Relaxed crystal structures

Mn2Sn2O5 (P63/mmc), relaxed in r2SCAN+U+rVV10:
{"group": "P6_3/mmc", "cell": {"a": 3.555, "c": 23.158}, "sites": [["Mn", "4f", "1/3", "2/3", 0.632], ["Sn", "2a", 0, 0, 0], ["Sn", "2c", "1/3", "2/3", 0.25], ["O", "2d", "1/3", "2/3", 0.75], ["O", "4f", "1/3", "2/3", 0.1571], ["O", "4f", "1/3", "2/3", 0.5438]]}

Mn2Sn2O5 (P21/c), relaxed in r2SCAN+U+rVV10:
{"group": "P2_1/c", "cell": {"a": 16.275, "b": 5.397, "c": 5.584, "beta": 92.13}, "sites": [["Mn", "4e", 0.0611, -0.0082, 0.2206], ["Mn", "4e", 0.2993, 0.4942, 0.7144], ["Sn", "4e", 0.1699, -0.0009, 0.7809], ["Sn", "4e", 0.4148, 0.5087, 0.2609], ["O", "4e", 0.0548, 0.6301, 0.3374], ["O", "4e", 0.1349, 0.1949, 0.4828], ["O", "4e", 0.1992, 0.6805, 0.6071], ["O", "4e", 0.2946, 0.1291, 0.8276], ["O", "4e", 0.3748, 0.6887, 0.9547]]}

Mn2Sn2O5 (P-1), relaxed in r2SCAN+U+rVV10:
{"group": "P-1", "cell": {"a": 16.094, "b": 5.396, "c": 5.673, "alpha": 90.02, "beta": 92.48, "gamma": 89.29}, "sites": [["Mn", "2i", 0.0676, -0.006, 0.2256], ["Sn", "2i", 0.0736, 0.5059, 0.6872], ["Sn", "2i", 0.1702, 0.0027, 0.7894], ["Mn", "2i", 0.1814, 0.4954, 0.2509], ["Mn", "2i", 0.301, 0.4953, 0.6858], ["Mn", "2i", 0.3003, -0.0091, 0.2116], ["Sn", "2i", 0.4187, 0.5033, 0.25], ["Sn", "2i", 0.4126, 0.9824, 0.7597], ["O", "2i", 0.0432, 0.6331, 0.3437], ["O", "2i", 0.0508, 0.8463, 0.8276], ["O", "2i", 0.1295, 0.2067, 0.5013], ["O", "2i", 0.1225, 0.3083, 0.9686], ["O", "2i", 0.1902, 0.6724, 0.6239], ["O", "2i", 0.1896, 0.8537, 0.1212], ["O", "2i", 0.2923, 0.1369, 0.821], ["O", "2i", 0.3057, 0.3482, 0.3293], ["O", "2i", 0.3657, 0.6978, 0.9647], ["O", "2i", 0.3708, 0.7848, 0.4684]]}

Mn2Sn2O5 (P-1), relaxed in r2SCAN+U+rVV10:
{"group": "P-1", "cell": {"a": 32.171, "b": 5.391, "c": 5.664, "alpha": 90.02, "beta": 92.51, "gamma": 89.65}, "sites": [["Mn", "2i", 0.0331, 0.9989, 0.2168], ["Sn", "2i", 0.0368, 0.4975, 0.6895], ["Sn", "2i", 0.085, -0.0043, 0.7794], ["Mn", "2i", 0.0882, 0.4997, 0.251], ["O", "2i", 0.0223, 0.6368, 0.3467], ["O", "2i", 0.0265, 0.835, 0.841], ["O", "2i", 0.0619, 0.1976, 0.4989], ["O", "2i", 0.0595, 0.2954, 0.9703], ["O", "2i", 0.0956, 0.6574, 0.6303], ["O", "2i", 0.1, 0.8601, 0.1231], ["Mn", "2i", 0.1552, 0.493, 0.6923], ["Sn", "2i", 0.1586, 0.0015, 0.1558], ["Sn", "2i", 0.2072, 0.5001, 0.2586], ["Mn", "2i", 0.2123, 0.9955, 0.7185], ["O", "2i", 0.1439, 0.1302, 0.8125], ["O", "2i", 0.1475, 0.341, 0.2981], ["O", "2i", 0.1864, 0.7029, 0.9701], ["O", "2i", 0.1828, 0.8041, 0.438], ["O", "2i", 0.2172, 0.1692, 0.0945], ["O", "2i", 0.2168, 0.3538, 0.5917], ["Mn", "2i", 0.2729, 0.9975, 0.1593], ["Mn", "2i", 0.272, 0.4944, 0.6846], ["Sn", "2i", 0.3314, 0.0097, 0.7243], ["Sn", "2i", 0.3282, 0.4874, 0.2326], ["O", "2i", 0.2681, 0.6387, 0.2932], ["O", "2i", 0.2749, 0.8506, 0.8023], ["O", "2i", 0.3049, 0.2024, 0.4384], ["O", "2i", 0.3069, 0.2883, 0.9428], ["Mn", "2i", 0.4735, -0.0073, 0.7814], ["Mn", "2i", 0.4736, 0.5099, 0.2814], ["Sn", "2i", 0.4133, 0.9908, 0.221], ["Sn", "2i", 0.413, 0.5176, 0.7201], ["O", "2i", 0.4688, 0.3422, 0.6385], ["O", "2i", 0.4689, 0.1604, 0.1383], ["O", "2i", 0.4399, 0.7922, 0.5046], ["O", "2i", 0.4396, 0.7124, 0.0055]]}

Mn2Sn2O5 (Cmcm), relaxed in r2SCAN+U+rVV10:
{"group": "Cmcm", "cell": {"a": 17.938, "b": 8.833, "c": 6.147}, "sites": [["Mn", "4a", 0, 0, 0], ["Mn", "4c", 0, 0.3793, 0.25], ["Mn", "8e", 0.33, 0, 0], ["Sn", "8g", 0.0904, 0.7538, 0.25], ["Sn", "8g", 0.1886, 0.1133, 0.25], ["O", "8f", 0, 0.2412, 0.5301], ["O", "8g", 0.0871, 0.9888, 0.25], ["O", "8g", 0.0922, 0.5216, 0.25], ["O", "16h", 0.163, 0.2629, 0.0055]]}

Zn2Sn2O5 (P-1), no spin, relaxed in r2SCAN+U+rVV10:
{"group": "P-1", "cell": {"a": 32.054, "b": 5.385, "c": 5.519, "alpha": 90.63, "beta": 93.34, "gamma": 89.52}, "sites": [["Zn", "2i", 0.0319, 0.995, 0.229], ["Sn", "2i", 0.0358, 0.4988, 0.7], ["Sn", "2i", 0.083, -0.003, 0.7899], ["Zn", "2i", 0.0868, 0.5033, 0.2605], ["O", "2i", 0.023, 0.6428, 0.3483], ["O", "2i", 0.0243, 0.8419, 0.8465], ["O", "2i", 0.0594, 0.1944, 0.502], ["O", "2i", 0.059, 0.3011, 0.9885], ["O", "2i", 0.0952, 0.6531, 0.6469], ["O", "2i", 0.0963, 0.8547, 0.1431], ["Zn", "2i", 0.1516, 0.4943, 0.7281], ["Sn", "2i", 0.1545, 0.0017, 0.1881], ["Sn", "2i", 0.2025, 0.499, 0.2914], ["Zn", "2i", 0.2063, 1.019, 0.7454], ["O", "2i", 0.1413, 0.1402, 0.8363], ["O", "2i", 0.1428, 0.3454, 0.331], ["O", "2i", 0.1807, 0.6983, 0.9974], ["O", "2i", 0.1801, 0.8125, 0.4773], ["O", "2i", 0.2128, 0.1634, 0.1294], ["O", "2i", 0.2125, 0.3639, 0.635], ["Zn", "2i", 0.2638, 0.9695, 0.1887], ["Zn", "2i", 0.2622, 0.541, 0.7289], ["Sn", "2i", 0.324, 0.0257, 0.7382], ["Sn", "2i", 0.3238, 0.4762, 0.2501], ["O", "2i", 0.2634, 0.6299, 0.3269], ["O", "2i", 0.2655, 0.8849, 0.831], ["O", "2i", 0.3026, 0.154, 0.4002], ["O", "2i", 0.3047, 0.3519, 0.9056], ["Zn", "2i", 0.4754, 0.0516, 0.7835], ["Zn", "2i", 0.475, 0.4515, 0.2841], ["Sn", "2i", 0.4129, 0.9704, 0.2459], ["Sn", "2i", 0.413, 0.5364, 0.7423], ["O", "2i", 0.4711, 0.3826, 0.6462], ["O", "2i", 0.4706, 0.1181, 0.1457], ["O", "2i", 0.4362, 0.8543, 0.586], ["O", "2i", 0.4354, 0.6474, 0.0872]]}

Zn2Sn2O5 (Cmcm), no spin, relaxed in r2SCAN+U+rVV10:
{"group": "Cmcm", "cell": {"a": 17.738, "b": 8.594, "c": 6.068}, "sites": [["Zn", "4a", 0, 0, 0], ["Zn", "4c", 0, 0.3756, 0.25], ["Zn", "8e", 0.3364, 0, 0], ["Sn", "8g", 0.0899, 0.7538, 0.25], ["Sn", "8g", 0.1915, 0.1148, 0.25], ["O", "8f", 0, 0.2393, 0.5223], ["O", "8g", 0.0849, 0.9929, 0.25], ["O", "8g", 0.0889, 0.5154, 0.25], ["O", "16h", 0.1661, 0.2678, 0.0005]]}

Mn2Sn2O5 (Pc), relaxed in r2SCAN+U+rVV10:
{"group": "Pc", "cell": {"a": 16.64, "b": 5.27, "c": 5.523, "beta": 93.28}, "sites": [["Mn", "2a", 0, 0.2345, 0], ["Mn", "2a", 0.0992, 0.2656, 0.5118], ["Mn", "2a", 0.662, 0.2331, 0.5713], ["Mn", "2a", 0.7636, 0.2644, 0.0901], ["Sn", "2a", 0.2199, 0.2526, 0.0891], ["Sn", "2a", 0.3915, 0.2397, 0.6059], ["Sn", "2a", 0.5461, 0.2532, -0.0058], ["Sn", "2a", 0.8815, 0.25, 0.5453], ["O", "2a", 0.1071, 0.0977, 0.1563], ["O", "2a", 0.1711, 0.4567, 0.7981], ["O", "2a", 0.4333, 0.0907, 0.9452], ["O", "2a", 0.5039, 0.4275, 0.6676], ["O", "2a", 0.5911, 0.0474, 0.281], ["O", "2a", 0.6568, 0.3992, 0.9338], ["O", "2a", 0.7698, 0.1031, 0.4535], ["O", "2a", 0.8373, 0.4476, 0.8321], ["O", "2a", 0.9266, 0.0515, 0.2595], ["O", "2a", 0.9935, 0.3977, 0.6359]]}
